Relaxed crystal structures

Sc4CN (P2/m), relaxed in r2SCAN:
{"group": "P2/m", "cell": {"a": 5.471, "b": 3.281, "c": 5.672, "beta": 90.06}, "sites": [["Sc", "2m", 0.2231, 0, 0.3356], ["Sc", "2n", 0.2266, 0.5, 0.8309], ["C", "1a", 0, 0, 0], ["N", "1f", 0, 0.5, 0.5]]}

Sc4CN (P2/m), relaxed in revTPSS:
{"group": "P2/m", "cell": {"a": 5.494, "b": 3.264, "c": 5.646, "beta": 90.75}, "sites": [["Sc", "2m", 0.2221, 0, 0.3381], ["Sc", "2n", 0.226, 0.5, 0.8328], ["C", "1a", 0, 0, 0], ["N", "1f", 0, 0.5, 0.5]]}

Sc4CN (C2/m), relaxed in revTPSS:
{"group": "C2/m", "cell": {"a": 10.928, "b": 3.27, "c": 5.652, "beta": 99.94}, "sites": [["Sc", "4i", 0.1133, 0, 0.3732], ["Sc", "4i", 0.3842, 0, 0.1298], ["C", "2a", 0, 0, 0], ["N", "2d", 0, 0.5, 0.5]]}
